Relaxed surfaces of Ti5Ca4N9 (C2/m)

Miller indices refer to the conventional cell with roughly a = 10.8 Å, b = 3.1 Å, c = 13.4 Å, beta = 116.0°. A slab's termination, or an adsorbate's site, needn't be the most stable one. Unless it was free, the lattice is the bulk crystal's, which may come from another functional.

A (10-3) slab (20 Ca, 45 N and 25 Ti atoms), relaxed in r2SCAN with the first 22 atoms held:
90
Lattice="3.0816 0 0 0 29.0574 0 0 0 25.5932" pbc="T T F"
N 0 22.331 10.871
Ti 1.541 21.023 10.969
Ti 0 13.096 12.253
N 1.541 11.788 12.351
N 1.541 5.17 12.567
Ti 0 6.523 12.564
Ca 0 3.317 12.744
Ca 0 10.049 12.71
N 1.541 27.6 12.693
Ti 0 0 12.797
N 1.541 8.114 12.753
N 1.541 14.529 12.797
N 1.541 20.944 12.84
Ca 0 25.74 12.849
N 1.541 1.458 12.9
Ca 0 19.009 12.883
Ti 0 22.535 13.029
N 1.541 23.888 13.026
N 1.541 17.269 13.242
Ti 0 15.961 13.34
Ti 1.541 8.034 14.624
N 0 6.726 14.723
Ca 0 13.297 7.878
N 1.541 15.242 7.939
Ca 0 19.857 7.935
Ca 0 6.694 7.977
N 1.541 8.681 8.043
Ca 0 0.089 8.12
N 1.541 18.066 8.139
N 1.541 2.045 8.188
N 1.541 11.51 8.209
Ti 0 16.5 8.156
N 1.541 4.893 8.336
Ti 0 9.978 8.268
N 1.541 21.588 8.327
Ti 0 3.386 8.419
N 1.541 24.345 8.491
N 1.541 27.254 8.462
Ti 0 25.891 8.649
Ti 0 22.788 8.673
Ti 1.541 18.141 10.012
N 0 16.733 10.061
N 0 10.171 10.205
Ti 1.541 11.609 10.184
N 0 3.56 10.338
Ti 1.541 5.063 10.344
N 0 13.124 10.346
Ca 1.541 8.298 10.402
Ca 1.541 14.987 10.385
Ca 1.541 1.686 10.524
N 0 6.475 10.476
N 0 19.511 10.486
N 0 26.033 10.527
Ti 1.541 27.563 10.619
N 0 28.922 10.627
Ca 1.541 24.195 10.784
Ca 1.541 4.863 14.809
N 0 0.135 14.966
Ti 1.541 1.494 14.974
N 0 3.025 15.067
N 0 9.547 15.107
N 0 22.582 15.117
Ca 1.541 27.372 15.069
Ca 1.541 14.07 15.208
N 0 15.933 15.248
Ca 1.541 20.76 15.191
Ti 1.541 23.994 15.249
N 0 25.498 15.256
Ti 1.541 17.448 15.409
N 0 18.887 15.388
N 0 12.324 15.533
Ti 1.541 10.916 15.581
Ti 0 3.166 16.944
Ti 0 6.27 16.92
N 1.541 1.803 17.131
N 1.541 4.712 17.102
Ti 0 25.672 17.174
N 1.541 7.469 17.266
Ti 0 19.079 17.325
N 1.541 24.164 17.257
Ti 0 12.558 17.437
N 1.541 17.547 17.384
N 1.541 27.012 17.405
N 1.541 10.991 17.454
Ca 0 28.969 17.473
N 1.541 20.376 17.551
Ca 0 22.363 17.616
Ca 0 9.201 17.658
N 1.541 13.816 17.654
Ca 0 15.76 17.715
